Relaxed structures: Ga2PbBr6

One point defect at a time was put into Ga2PbBr6: Pb-on-Ga antisite (site 1 of 2); Br vacancy (site 2 of 2); Cu interstitial. The perfect cell has 36 atoms. Its lattice was held, and the atoms relaxed.

Ga2PbBr6 (R3), relaxed in r2SCAN+D3(BJ):
{"group": "R3", "cell": {"a": 6.873, "c": 22.101}, "sites": [["Br", "9b", 0.0042, 0.6585, 0.4267], ["Br", "9b", 0.0044, 0.3269, 0.5741], ["Ga", "3a", 0, 0, 0.6134], ["Ga", "3a", 0, 0, 0.721], ["Pb", "3a", 0, 0, 0.0001]]}

Ga2PbBr6 (R3), relaxed in rVV10:
{"group": "R3", "cell": {"a": 6.892, "c": 21.775}, "sites": [["Br", "9b", 0.0014, 0.3393, 0.9055], ["Br", "9b", 0.0021, 0.6686, 0.4287], ["Ga", "3a", 0, 0, 0.6117], ["Ga", "3a", 0, 0, 0.7227], ["Pb", "3a", 0, 0, 0.9999]]}

Ga2PbBr6 (R3), relaxed in r2SCAN+rVV10:
{"group": "R3", "cell": {"a": 6.831, "c": 21.947}, "sites": [["Br", "9b", 0.0012, 0.3272, 0.5735], ["Br", "9b", 0.004, 0.6619, 0.4273], ["Ga", "3a", 0, 0, 0.613], ["Ga", "3a", 0, 0, 0.7213], ["Pb", "3a", 0, 0, 0.0001]]}

A neutral Pb-on-Ga antisite (site 1 of 2) in Ga2PbBr6 (R3), 36-atom cell, spin-polarized, relaxed in r2SCAN+D3(BJ):
{"group": "R3", "cell": {"a": 13.745, "c": 22.101}, "sites": [["Br", "9b", 0.0029, 0.8386, 0.4187], ["Br", "9b", 0.006, 0.6691, 0.2432], ["Br", "9b", 0.0063, 0.1711, 0.5709], ["Br", "9b", 0.0074, 0.8343, 0.7668], ["Br", "9b", 0.0076, 0.3374, 0.7633], ["Br", "9b", 0.1628, 0.6672, 0.7568], ["Br", "9b", 0.1681, 0.483, 0.9318], ["Br", "9b", 0.1729, 0.0129, 0.9072], ["Ga", "3a", 0, 0, 0.3706], ["Ga", "9b", 0.0049, 0.5009, 0.3889], ["Ga", "9b", 0.0069, 0.506, 0.2807], ["Pb", "3a", 0, 0, 0.1951], ["Pb", "3a", 0, 0, 0.9915], ["Pb", "9b", 0.1664, 0.3361, 0.3371]]}

A neutral Pb-on-Ga antisite (site 1 of 2) in Ga2PbBr6 (R3), 36-atom cell, spin-polarized, relaxed in rVV10:
{"group": "R3", "cell": {"a": 13.785, "c": 21.775}, "sites": [["Br", "9b", 0.0013, 0.1641, 0.5685], ["Br", "9b", 0.0018, 0.3262, 0.0997], ["Br", "9b", 0.0033, 0.6693, 0.2407], ["Br", "9b", 0.0065, 0.8292, 0.0894], ["Br", "9b", 0.0066, 0.84, 0.768], ["Br", "9b", 0.1661, 0.6678, 0.0896], ["Br", "9b", 0.1664, 0.494, 0.5713], ["Br", "9b", 0.173, 0.4815, 0.9338], ["Ga", "3a", 0, 0, 0.3707], ["Ga", "9b", 0.0057, 0.4999, 0.3895], ["Ga", "9b", 0.0087, 0.5048, 0.2779], ["Pb", "3a", 0, 0, 0.1911], ["Pb", "3a", 0, 0, 0.9903], ["Pb", "9b", 0.1673, 0.335, 0.3385]]}

A neutral Pb-on-Ga antisite (site 1 of 2) in Ga2PbBr6 (R3), 36-atom cell, spin-polarized, relaxed in r2SCAN+rVV10:
{"group": "R3", "cell": {"a": 13.663, "c": 21.947}, "sites": [["Br", "9b", 0.001, 0.8285, 0.0902], ["Br", "9b", 0.0019, 0.8374, 0.4192], ["Br", "9b", 0.0047, 0.669, 0.2427], ["Br", "9b", 0.0054, 0.169, 0.5699], ["Br", "9b", 0.0071, 0.3388, 0.7641], ["Br", "9b", 0.0076, 0.8363, 0.7676], ["Br", "9b", 0.168, 0.4821, 0.9321], ["Br", "9b", 0.1717, 0.494, 0.5733], ["Ga", "3a", 0, 0, 0.37], ["Ga", "9b", 0.0054, 0.5006, 0.3891], ["Ga", "9b", 0.0074, 0.5057, 0.2801], ["Pb", "3a", 0, 0, 0.1945], ["Pb", "3a", 0, 0, 0.9917], ["Pb", "9b", 0.1673, 0.3369, 0.3374]]}

A neutral Br vacancy (site 2 of 2) in Ga2PbBr6 (R3), 36-atom cell, spin-polarized, relaxed in r2SCAN+D3(BJ):
35
Lattice="-6.8726 3.9679 -7.3669 6.8726 3.9679 -7.3669 0 -7.9358 -7.3669" pbc="T T T"
Pb -0.013 0.005 -22.061
Br -1.233 -2.027 -16.809
Br 2.316 -0.011 -16.764
Br -1.124 2.017 -16.726
Ga -3.462 -1.981 -15.923
Ga 3.445 -1.969 -15.949
Ga 0.102 3.898 -15.862
Pb -3.411 2.023 -14.698
Pb 3.251 2.093 -14.731
Ga 3.423 -1.956 -13.568
Ga -3.441 -1.976 -13.545
Ga 0.402 3.719 -13.422
Br 1.157 -2 -12.764
Br -1.981 3.835 -12.762
Br 1.174 5.976 -12.805
Br -2.264 -3.858 -12.655
Br -5.662 -1.986 -12.659
Br -2.333 -0.012 -12.707
Br 4.387 0.062 -12.702
Br 4.577 -3.825 -12.625
Br -1.235 -5.986 -9.493
Br 2.14 -0.114 -9.489
Br -4.608 0.006 -9.541
Br -1.093 1.915 -9.476
Br 2.331 -3.995 -9.4
Br -4.602 4.031 -9.405
Br 2.262 4.06 -9.447
Br -1.291 -1.947 -9.216
Br 5.74 1.873 -9.218
Ga -0.033 0.005 -8.517
Pb -0.034 3.968 -7.398
Ga 0.005 0.023 -6.141
Br 1.16 -1.864 -5.253
Br -2.259 -0.036 -5.327
Br 1.074 1.988 -5.299

A neutral Br vacancy (site 2 of 2) in Ga2PbBr6 (R3), 36-atom cell, spin-polarized, relaxed in rVV10:
35
Lattice="-6.8925 3.9794 -7.2585 6.8925 3.9794 -7.2585 0 -7.9587 -7.2585" pbc="T T T"
Pb 0.002 -0.018 -21.709
Br -1.197 -1.969 -16.619
Br 2.268 -0.029 -16.586
Br -1.108 1.919 -16.485
Ga 3.476 -2 -15.761
Ga -3.488 -1.969 -15.741
Ga 0.091 3.88 -15.584
Pb 3.326 2.041 -14.545
Ga -3.457 -1.955 -13.32
Ga 3.445 -1.975 -13.338
Ga 0.368 3.628 -13.016
Br 1.115 -1.919 -12.556
Br -2.144 4.008 -12.601
Br 1.227 5.998 -12.552
Br -2.273 0.025 -12.468
Br 4.511 0.048 -12.461
Br -2.292 -3.92 -12.448
Br 4.56 -3.924 -12.391
Br -5.724 -1.916 -12.416
Br -1.169 -5.969 -9.399
Br 2.208 -0.035 -9.412
Br -4.557 0.078 -9.352
Br -1.133 1.96 -9.435
Br 2.312 3.971 -9.357
Br 2.24 -3.989 -9.334
Br -4.585 3.976 -9.311
Br -1.243 -2.021 -9.158
Br 5.686 1.869 -9.078
Ga -0.024 0.029 -8.448
Pb -0.032 3.997 -7.305
Pb 3.438 -1.939 -7.224
Ga -0.009 0.029 -6.027
Br -2.326 0.016 -5.221
Br 1.151 2.008 -5.201
Br 1.093 -1.947 -5.141

A neutral Br vacancy (site 2 of 2) in Ga2PbBr6 (R3), 36-atom cell, spin-polarized, relaxed in r2SCAN+rVV10:
35
Lattice="-6.8313 3.9441 -7.3156 6.8313 3.9441 -7.3156 0 -7.8881 -7.3156" pbc="T T T"
Pb -0.011 0.004 -21.909
Br -1.21 -1.997 -16.707
Br 2.283 -0.016 -16.661
Br -1.114 1.984 -16.622
Ga -3.44 -1.969 -15.822
Ga 3.43 -1.962 -15.846
Ga 0.101 3.865 -15.743
Pb -3.403 2.014 -14.604
Pb 3.226 2.069 -14.613
Ga 3.412 -1.95 -13.467
Ga -3.417 -1.96 -13.444
Ga 0.379 3.684 -13.297
Br 1.143 -1.963 -12.668
Br -2.009 3.858 -12.677
Br 1.179 5.94 -12.702
Br -2.253 -3.848 -12.55
Br -5.637 -1.953 -12.558
Br -2.296 0 -12.61
Br 4.404 0.054 -12.6
Br 4.542 -3.833 -12.524
Br -4.566 0.017 -9.464
Br -1.209 -5.938 -9.444
Br 2.291 -3.971 -9.352
Br 2.136 -0.091 -9.444
Br -1.106 1.913 -9.43
Br -4.562 3.985 -9.353
Br 2.262 4.008 -9.392
Br -1.282 -1.953 -9.157
Br 5.689 1.856 -9.158
Ga -0.036 0.011 -8.468
Pb -0.03 3.946 -7.347
Ga 0.006 0.026 -6.093
Br -2.259 -0.016 -5.28
Br 1.099 1.978 -5.253
Br 1.135 -1.877 -5.208

A neutral Cu interstitial in Ga2PbBr6 (R3), 36-atom cell, relaxed in r2SCAN+D3(BJ):
{"group": "R3", "cell": {"a": 13.745, "c": 22.101}, "sites": [["Br", "9b", 0.0008, 0.1901, 0.7417], ["Br", "9b", 0.0014, 0.3306, 0.2581], ["Br", "9b", 0.0041, 0.8312, 0.2701], ["Br", "9b", 0.0055, 0.6705, 0.4073], ["Br", "9b", 0.0064, 0.8392, 0.9088], ["Br", "9b", 0.0192, 0.17, 0.0671], ["Br", "9b", 0.1686, 0.6761, 0.2625], ["Br", "9b", 0.1707, 0.0134, 0.4119], ["Cu", "3a", 0, 0, 0.2652], ["Ga", "3a", 0, 0, 0.753], ["Ga", "3a", 0, 0, 0.8639], ["Ga", "9b", 0.0023, 0.4991, 0.8878], ["Ga", "9b", 0.0053, 0.5113, 0.7796], ["Pb", "3a", 0, 0, 0.5048], ["Pb", "9b", 0.1621, 0.3374, 0.825]]}

A neutral Cu interstitial in Ga2PbBr6 (R3), 36-atom cell, relaxed in rVV10:
{"group": "R3", "cell": {"a": 13.785, "c": 21.775}, "sites": [["Br", "9b", 0.004, 0.1717, 0.4048], ["Br", "9b", 0.0043, 0.6692, 0.4041], ["Br", "9b", 0.005, 0.3347, 0.5938], ["Br", "9b", 0.0064, 0.8347, 0.5929], ["Br", "9b", 0.1625, 0.0014, 0.0719], ["Br", "9b", 0.1646, 0.6742, 0.9307], ["Br", "9b", 0.1689, 0.1637, 0.9257], ["Br", "9b", 0.1701, 0.0081, 0.7351], ["Cu", "3a", 0, 0, 0.2578], ["Ga", "3a", 0, 0, 0.7758], ["Ga", "3a", 0, 0, 0.8874], ["Ga", "9b", 0.0016, 0.5019, 0.7755], ["Ga", "9b", 0.1668, 0.3389, 0.2213], ["Pb", "3a", 0, 0, 0.4983], ["Pb", "9b", 0.0079, 0.4998, 0.4945]]}

A neutral Cu interstitial in Ga2PbBr6 (R3), 36-atom cell, relaxed in r2SCAN+rVV10:
{"group": "R3", "cell": {"a": 13.663, "c": 21.947}, "sites": [["Br", "9b", 0.0002, 0.1905, 0.7413], ["Br", "9b", 0.001, 0.3318, 0.2589], ["Br", "9b", 0.0035, 0.8302, 0.2709], ["Br", "9b", 0.0046, 0.8374, 0.9093], ["Br", "9b", 0.0071, 0.6718, 0.4072], ["Br", "9b", 0.019, 0.1688, 0.0662], ["Br", "9b", 0.1677, 0.6743, 0.2631], ["Br", "9b", 0.1702, 0.0115, 0.4109], ["Cu", "3a", 0, 0, 0.2656], ["Ga", "3a", 0, 0, 0.7524], ["Ga", "3a", 0, 0, 0.864], ["Ga", "9b", 0.0016, 0.4986, 0.888], ["Ga", "9b", 0.0051, 0.5108, 0.7791], ["Pb", "3a", 0, 0, 0.5046], ["Pb", "9b", 0.1627, 0.3384, 0.8253]]}
